Relaxed structures from a DFT study of interstitial B at the Lomer edge dislocation in Si (Fd-3m)

They can include metastable forms and reference structures, such as a clean host or a free molecule. Learned potentials proposed many of the starting structures, and made any amorphous part.

The defect in the dipole's cell (BSi560, charge -1), relaxed in r2SCAN:
561
Lattice="19.118 -19.3038 -1.9265 19.1181 19.3038 1.9234 0 0 15.3992" pbc="T T T"
Si 19.228 -17.237 -0.002
Si 21.238 -15.857 -0.002
Si 17.433 -15.811 -0.002
Si 15.89 -11.691 -0.002
Si 19.633 -11.734 -0.002
Si 23.47 -11.728 -0.003
Si 12.125 -11.573 -0.001
Si 25.444 -10.362 -0.004
Si 14.046 -10.304 -0.002
Si 17.777 -10.326 -0.002
Si 21.55 -10.341 -0.004
Si 8.273 -6.479 -0.001
Si 12.109 -6.479 -0.002
Si 15.813 -6.317 -0.003
Si 19.507 -6.2 -0.005
Si 23.361 -6.176 -0.011
Si 27.299 -6.047 -0.02
Si 31.259 -5.981 0.018
Si 10.191 -5.242 -0.002
Si 6.493 -5.027 -0.001
Si 13.889 -5.027 -0.002
Si 17.559 -4.818 -0.003
Si 21.363 -4.808 -0.004
Si 25.234 -4.745 -0.008
Si 33.326 -4.659 0.049
Si 29.231 -4.588 -0.009
Si 9.006 -1.246 -0.002
Si 11.385 -1.245 -0.002
Si 5.429 -0.763 -0.001
Si 14.964 -0.761 -0.003
Si 1.575 -0.701 -0.002
Si 18.827 -0.705 -0.004
Si 22.689 -0.664 -0.006
Si 35.963 -0.652 0.003
Si 26.613 -0.562 0.005
Si 32.204 -0.546 0.154
Si 18.889 -18.581 1.924
Si 17.601 -14.469 1.928
Si 21.407 -14.489 1.924
Si 19.545 -13.095 1.925
Si 23.403 -13.128 1.923
Si 15.823 -13.005 1.923
Si 10.193 -9.023 1.923
Si 14.044 -9.019 1.923
Si 17.774 -8.99 1.923
Si 21.542 -8.954 1.923
Si 25.437 -8.929 1.922
Si 29.305 -8.903 1.922
Si 8.263 -7.755 1.924
Si 12.121 -7.754 1.923
Si 15.884 -7.629 1.923
Si 19.614 -7.564 1.923
Si 23.453 -7.567 1.922
Si 27.354 -7.474 1.922
Si 10.193 -3.996 1.924
Si 6.593 -3.727 1.924
Si 13.792 -3.727 1.923
Si 17.351 -3.463 1.923
Si 21.133 -3.444 1.922
Si 24.973 -3.371 1.922
Si 28.899 -3.205 1.92
Si 33.462 -3.148 1.922
Si 8.509 -2.479 1.924
Si 11.877 -2.48 1.924
Si 5.007 -2.097 1.925
Si 15.377 -2.096 1.923
Si 19.146 -2.051 1.923
Si 22.945 -2.024 1.922
Si 26.815 -1.959 1.922
Si 35.637 -2.015 1.922
B 32.19 -1.592 1.923
Si 30.248 -1.235 1.922
Si 7.951 1.902 1.924
Si 12.446 1.903 1.924
Si 3.959 2.03 1.924
Si 16.442 2.029 1.923
Si 20.298 2.06 1.923
Si 24.096 2.096 1.923
Si 34.587 2.141 1.922
Si 27.648 2.428 1.922
Si 31.003 2.426 1.922
Si 10.198 3.123 1.924
Si 6.059 3.352 1.923
Si 14.339 3.353 1.924
Si 18.283 3.445 1.923
Si 22.112 3.462 1.923
Si 25.725 3.687 1.923
Si 32.922 3.695 1.922
Si 29.326 3.957 1.922
Si 8.259 7.498 1.923
Si 12.129 7.504 1.924
Si 16.032 7.586 1.924
Si 19.876 7.569 1.923
Si 23.617 7.613 1.923
Si 27.386 7.725 1.922
Si 10.191 8.948 1.925
Si 14.054 8.958 1.926
Si 17.954 8.969 1.925
Si 21.728 8.98 1.923
Si 25.464 8.995 1.923
Si 29.313 8.998 1.922
Si 23.684 12.988 1.922
Si 19.979 13.113 1.923
Si 16.091 13.185 1.943
Si 18.122 14.512 1.93
Si 21.936 14.488 1.924
Si 32.206 -0.544 3.691
Si 21.234 -15.859 3.85
Si 15.889 -11.69 3.847
Si 23.47 -11.728 3.848
Si 12.124 -11.573 3.846
Si 25.444 -10.362 3.849
Si 14.045 -10.304 3.848
Si 17.777 -10.326 3.848
Si 21.55 -10.341 3.849
Si 8.273 -6.48 3.85
Si 12.108 -6.48 3.849
Si 15.813 -6.318 3.85
Si 31.259 -5.98 3.825
Si 10.191 -5.242 3.849
Si 6.493 -5.028 3.849
Si 13.888 -5.028 3.849
Si 17.558 -4.818 3.849
Si 21.363 -4.808 3.849
Si 33.326 -4.659 3.796
Si 9.006 -1.246 3.849
Si 11.385 -1.245 3.849
Si 14.964 -0.761 3.849
Si 35.963 -0.651 3.84
Si 26.614 -0.562 3.839
Si 7.559 0.551 3.849
Si 12.835 0.551 3.849
Si 16.77 0.675 3.849
Si 24.506 0.762 3.849
Si 30.53 1.104 3.792
Si 28.144 1.175 3.84
Si 10.197 4.586 3.849
Si 6.179 4.75 3.849
Si 14.215 4.753 3.849
Si 18.106 4.817 3.848
Si 21.924 4.817 3.848
Si 25.617 5.001 3.842
Si 33.016 5.002 3.846
Si 29.32 5.206 3.846
Si 8.236 6.05 3.849
Si 12.156 6.053 3.849
Si 16.106 6.182 3.849
Si 19.973 6.201 3.848
Si 23.69 6.296 3.845
Si 27.402 6.448 3.847
Si 31.234 6.453 3.846
Si 21.726 10.318 3.848
Si 25.46 10.282 3.847
Si 14.052 10.398 3.849
Si 17.951 10.362 3.849
Si 19.884 11.745 3.848
Si 23.619 11.674 3.847
Si 16.037 11.759 3.849
Si 12.122 11.851 3.848
Si 22.146 15.844 3.849
Si 18.348 15.885 3.849
Si 20.352 17.26 3.848
Si 19.223 -17.239 3.851
Si 17.429 -15.812 3.861
Si 19.632 -11.734 3.851
Si 19.507 -6.2 3.85
Si 23.361 -6.176 3.855
Si 27.3 -6.046 3.863
Si 25.234 -4.744 3.852
Si 29.232 -4.586 3.85
Si 5.429 -0.763 3.85
Si 1.575 -0.7 3.851
Si 18.827 -0.705 3.85
Si 22.689 -0.664 3.851
Si 3.629 0.676 3.85
Si 20.636 0.716 3.85
Si 34.208 0.84 3.871
Si 29.319 -3.083 5.739
Si 31.635 -1.85 5.673
Si 31.026 2.396 5.726
Si 18.863 -18.587 5.772
Si 17.6 -14.47 5.784
Si 21.405 -14.489 5.775
Si 19.545 -13.095 5.779
Si 23.402 -13.129 5.774
Si 15.824 -13.003 5.773
Si 10.192 -9.026 5.774
Si 14.042 -9.021 5.775
Si 17.772 -8.991 5.775
Si 21.541 -8.955 5.776
Si 25.435 -8.936 5.78
Si 29.308 -8.9 5.768
Si 8.263 -7.757 5.774
Si 12.12 -7.756 5.774
Si 15.883 -7.631 5.775
Si 19.613 -7.567 5.775
Si 23.453 -7.571 5.778
Si 27.35 -7.484 5.78
Si 10.194 -3.995 5.774
Si 6.588 -3.726 5.774
Si 13.801 -3.725 5.774
Si 17.377 -3.46 5.773
Si 21.198 -3.435 5.774
Si 25.142 -3.339 5.772
Si 33.484 -3.334 5.763
Si 8.507 -2.479 5.774
Si 11.882 -2.479 5.774
Si 4.997 -2.097 5.774
Si 15.392 -2.096 5.773
Si 19.183 -2.05 5.774
Si 23.036 -2.018 5.774
Si 35.59 -2.005 5.763
Si 27.039 -1.895 5.766
Si 7.949 1.902 5.775
Si 12.446 1.903 5.774
Si 3.956 2.029 5.776
Si 16.442 2.029 5.774
Si 20.297 2.061 5.774
Si 24.096 2.097 5.773
Si 34.577 2.139 5.796
Si 27.632 2.436 5.754
Si 10.197 3.123 5.774
Si 6.056 3.352 5.775
Si 14.339 3.353 5.774
Si 18.283 3.446 5.774
Si 22.112 3.462 5.774
Si 25.716 3.699 5.767
Si 32.918 3.699 5.771
Si 29.344 3.931 5.752
Si 8.259 7.498 5.774
Si 12.129 7.504 5.773
Si 16.032 7.587 5.773
Si 19.876 7.569 5.773
Si 23.617 7.612 5.77
Si 27.385 7.727 5.77
Si 10.191 8.948 5.772
Si 14.055 8.958 5.771
Si 17.954 8.969 5.772
Si 21.729 8.979 5.771
Si 25.463 8.996 5.772
Si 29.312 8.998 5.771
Si 23.685 12.986 5.774
Si 19.979 13.112 5.774
Si 16.091 13.185 5.754
Si 18.123 14.512 5.767
Si 21.937 14.486 5.773
Si 19.21 -17.246 7.697
Si 21.224 -15.863 7.697
Si 17.4 -15.839 7.697
Si 15.888 -11.691 7.699
Si 19.635 -11.73 7.7
Si 23.47 -11.729 7.701
Si 12.12 -11.578 7.699
Si 25.445 -10.364 7.703
Si 14.041 -10.308 7.699
Si 17.776 -10.327 7.699
Si 21.552 -10.34 7.7
Si 8.275 -6.48 7.699
Si 12.111 -6.479 7.698
Si 15.819 -6.316 7.699
Si 19.521 -6.196 7.698
Si 23.388 -6.163 7.698
Si 27.351 -6.014 7.691
Si 31.277 -6.01 7.691
Si 10.193 -5.242 7.699
Si 6.494 -5.028 7.699
Si 13.893 -5.028 7.699
Si 17.568 -4.818 7.698
Si 21.383 -4.806 7.698
Si 25.278 -4.734 7.696
Si 33.346 -4.723 7.692
Si 29.319 -4.539 7.682
Si 9.004 -1.245 7.699
Si 11.385 -1.244 7.699
Si 5.42 -0.764 7.699
Si 14.97 -0.762 7.698
Si 1.553 -0.705 7.699
Si 18.839 -0.706 7.699
Si 22.711 -0.664 7.698
Si 35.918 -0.661 7.694
Si 26.658 -0.548 7.695
Si 31.981 -0.543 7.66
Si 7.553 0.549 7.699
Si 12.837 0.55 7.699
Si 3.616 0.673 7.699
Si 16.776 0.674 7.698
Si 20.648 0.715 7.698
Si 24.524 0.763 7.697
Si 34.115 0.776 7.692
Si 28.131 1.229 7.694
Si 30.515 1.235 7.69
Si 10.197 4.586 7.699
Si 6.179 4.751 7.699
Si 14.215 4.754 7.699
Si 18.106 4.818 7.698
Si 21.924 4.818 7.698
Si 25.614 5.004 7.692
Si 33.015 5.008 7.691
Si 29.325 5.195 7.676
Si 8.236 6.05 7.699
Si 12.156 6.054 7.698
Si 16.106 6.183 7.698
Si 19.974 6.201 7.698
Si 23.688 6.299 7.696
Si 27.407 6.441 7.689
Si 31.231 6.455 7.694
Si 21.727 10.315 7.697
Si 25.462 10.278 7.7
Si 14.05 10.403 7.691
Si 17.947 10.368 7.692
Si 19.884 11.743 7.696
Si 23.62 11.671 7.699
Si 16.032 11.77 7.682
Si 12.123 11.863 7.681
Si 22.129 15.844 7.698
Si 18.306 15.877 7.695
Si 20.325 17.257 7.696
Si 18.863 -18.587 9.623
Si 17.597 -14.473 9.612
Si 21.403 -14.493 9.62
Si 19.542 -13.099 9.617
Si 23.399 -13.134 9.621
Si 15.823 -13.004 9.624
Si 10.193 -9.025 9.624
Si 14.044 -9.02 9.622
Si 17.776 -8.989 9.623
Si 21.55 -8.949 9.622
Si 25.451 -8.919 9.622
Si 29.314 -8.903 9.621
Si 8.264 -7.756 9.624
Si 12.122 -7.755 9.623
Si 15.886 -7.63 9.623
Si 19.619 -7.564 9.622
Si 23.464 -7.562 9.622
Si 27.377 -7.459 9.621
Si 10.194 -3.995 9.623
Si 6.586 -3.726 9.623
Si 13.802 -3.724 9.623
Si 17.381 -3.46 9.622
Si 21.206 -3.435 9.622
Si 25.156 -3.338 9.622
Si 33.474 -3.334 9.622
Si 29.32 -3.094 9.621
Si 8.506 -2.479 9.623
Si 11.882 -2.479 9.624
Si 4.994 -2.098 9.624
Si 15.395 -2.097 9.623
Si 19.189 -2.051 9.623
Si 23.046 -2.018 9.622
Si 35.581 -2.011 9.621
Si 27.053 -1.893 9.622
Si 31.587 -1.881 9.622
Si 7.946 1.901 9.623
Si 12.447 1.903 9.623
Si 3.949 2.027 9.624
Si 16.444 2.029 9.623
Si 20.301 2.06 9.623
Si 24.1 2.096 9.623
Si 34.531 2.101 9.621
Si 27.633 2.46 9.621
Si 31.008 2.458 9.622
Si 10.197 3.123 9.623
Si 6.053 3.35 9.623
Si 14.34 3.354 9.623
Si 18.284 3.446 9.623
Si 22.114 3.462 9.623
Si 25.71 3.707 9.622
Si 32.924 3.714 9.622
Si 29.322 3.976 9.622
Si 8.262 7.5 9.623
Si 12.131 7.505 9.622
Si 16.032 7.589 9.621
Si 19.874 7.572 9.62
Si 23.618 7.611 9.622
Si 27.393 7.712 9.622
Si 10.195 8.951 9.621
Si 14.055 8.962 9.618
Si 17.952 8.973 9.618
Si 21.73 8.979 9.622
Si 25.47 8.986 9.622
Si 29.311 8.996 9.622
Si 23.685 12.987 9.622
Si 19.981 13.11 9.622
Si 16.115 13.151 9.622
Si 18.122 14.506 9.621
Si 21.936 14.486 9.622
Si 19.222 -17.24 11.545
Si 21.233 -15.861 11.545
Si 17.427 -15.815 11.535
Si 15.889 -11.691 11.549
Si 19.631 -11.736 11.542
Si 23.469 -11.73 11.542
Si 25.444 -10.365 11.54
Si 14.044 -10.305 11.548
Si 17.776 -10.327 11.547
Si 21.549 -10.344 11.542
Si 8.275 -6.48 11.548
Si 12.111 -6.479 11.548
Si 15.819 -6.316 11.547
Si 19.521 -6.196 11.546
Si 23.388 -6.163 11.546
Si 10.193 -5.242 11.548
Si 6.494 -5.028 11.548
Si 13.893 -5.028 11.547
Si 17.568 -4.818 11.547
Si 21.383 -4.806 11.547
Si 25.278 -4.734 11.547
Si 9.004 -1.245 11.548
Si 11.385 -1.244 11.548
Si 5.42 -0.764 11.548
Si 14.97 -0.762 11.547
Si 1.553 -0.705 11.549
Si 18.838 -0.706 11.547
Si 22.711 -0.665 11.546
Si 35.918 -0.661 11.548
Si 26.658 -0.548 11.549
Si 7.553 0.549 11.548
Si 12.837 0.55 11.548
Si 3.616 0.673 11.549
Si 16.776 0.674 11.547
Si 20.648 0.715 11.547
Si 24.524 0.763 11.548
Si 28.13 1.229 11.549
Si 10.198 4.587 11.548
Si 6.179 4.75 11.547
Si 14.215 4.755 11.548
Si 18.104 4.82 11.547
Si 21.922 4.82 11.547
Si 8.238 6.051 11.547
Si 12.157 6.056 11.548
Si 16.105 6.186 11.548
Si 19.971 6.205 11.547
Si 23.688 6.298 11.549
Si 31.23 6.454 11.55
Si 21.728 10.316 11.548
Si 25.463 10.278 11.545
Si 14.057 10.393 11.548
Si 17.956 10.356 11.548
Si 16.043 11.749 11.548
Si 19.885 11.743 11.548
Si 23.621 11.671 11.546
Si 12.131 11.848 11.548
Si 22.125 15.843 11.548
Si 18.301 15.874 11.548
Si 20.319 17.254 11.547
Si 12.124 -11.573 11.55
Si 27.351 -6.015 11.552
Si 31.277 -6.01 11.552
Si 33.346 -4.723 11.551
Si 29.319 -4.54 11.561
Si 31.981 -0.543 11.584
Si 34.114 0.776 11.551
Si 30.515 1.235 11.554
Si 25.614 5.003 11.552
Si 33.014 5.007 11.553
Si 29.324 5.195 11.568
Si 27.407 6.441 11.555
Si 34.575 2.137 13.448
Si 18.889 -18.581 13.472
Si 17.601 -14.469 13.467
Si 21.407 -14.489 13.47
Si 19.545 -13.095 13.469
Si 23.403 -13.128 13.469
Si 15.822 -13.006 13.473
Si 10.192 -9.024 13.473
Si 14.043 -9.02 13.472
Si 17.773 -8.991 13.471
Si 21.54 -8.957 13.467
Si 25.434 -8.937 13.462
Si 29.308 -8.901 13.475
Si 8.263 -7.756 13.473
Si 12.121 -7.755 13.472
Si 15.884 -7.63 13.472
Si 19.613 -7.567 13.469
Si 23.452 -7.573 13.465
Si 27.349 -7.485 13.462
Si 10.194 -3.995 13.473
Si 6.587 -3.726 13.473
Si 13.801 -3.725 13.472
Si 17.377 -3.46 13.471
Si 21.198 -3.435 13.471
Si 25.142 -3.34 13.471
Si 33.484 -3.335 13.481
Si 29.319 -3.084 13.503
Si 8.507 -2.479 13.472
Si 11.882 -2.479 13.473
Si 4.996 -2.097 13.474
Si 15.392 -2.096 13.472
Si 19.183 -2.05 13.472
Si 23.036 -2.018 13.471
Si 35.59 -2.005 13.479
Si 27.039 -1.895 13.477
Si 7.95 1.902 13.472
Si 12.446 1.903 13.472
Si 3.956 2.029 13.472
Si 16.442 2.03 13.471
Si 20.297 2.061 13.47
Si 24.095 2.097 13.472
Si 27.631 2.435 13.49
Si 31.025 2.396 13.518
Si 10.198 3.123 13.472
Si 6.057 3.352 13.472
Si 14.339 3.354 13.472
Si 18.282 3.447 13.471
Si 22.111 3.463 13.471
Si 25.715 3.699 13.477
Si 32.918 3.698 13.473
Si 29.342 3.931 13.493
Si 8.261 7.499 13.473
Si 12.131 7.505 13.474
Si 16.032 7.588 13.475
Si 19.874 7.571 13.475
Si 23.617 7.611 13.474
Si 27.384 7.726 13.474
Si 10.195 8.951 13.475
Si 14.054 8.962 13.478
Si 17.952 8.972 13.478
Si 21.729 8.979 13.473
Si 25.463 8.996 13.472
Si 29.312 8.998 13.473
Si 23.686 12.986 13.471
Si 19.981 13.111 13.473
Si 16.115 13.15 13.475
Si 18.121 14.506 13.475
Si 21.937 14.485 13.472
Si 31.635 -1.852 13.57
Si 7.559 0.55 15.398
Si 12.835 0.551 15.397
Si 3.629 0.676 15.398
Si 16.77 0.675 15.396
Si 20.636 0.716 15.395
Si 24.505 0.763 15.395
Si 34.208 0.838 15.375
Si 28.143 1.175 15.404
Si 10.198 4.586 15.398
Si 6.18 4.751 15.397
Si 14.215 4.753 15.398
Si 18.105 4.817 15.398
Si 21.924 4.817 15.398
Si 25.617 5 15.402
Si 33.015 5.002 15.398
Si 29.32 5.206 15.398
Si 8.237 6.05 15.397
Si 12.156 6.054 15.398
Si 16.106 6.182 15.399
Si 19.974 6.201 15.398
Si 23.69 6.296 15.4
Si 27.401 6.448 15.397
Si 31.234 6.453 15.398
Si 21.725 10.317 15.397
Si 25.46 10.281 15.397
Si 14.05 10.402 15.406
Si 17.946 10.368 15.405
Si 19.883 11.744 15.399
Si 23.618 11.673 15.397
Si 16.031 11.77 15.415
Si 12.123 11.862 15.415
Si 22.129 15.843 15.397
Si 18.306 15.877 15.4
Si 20.325 17.256 15.399
Si 30.529 1.104 15.452
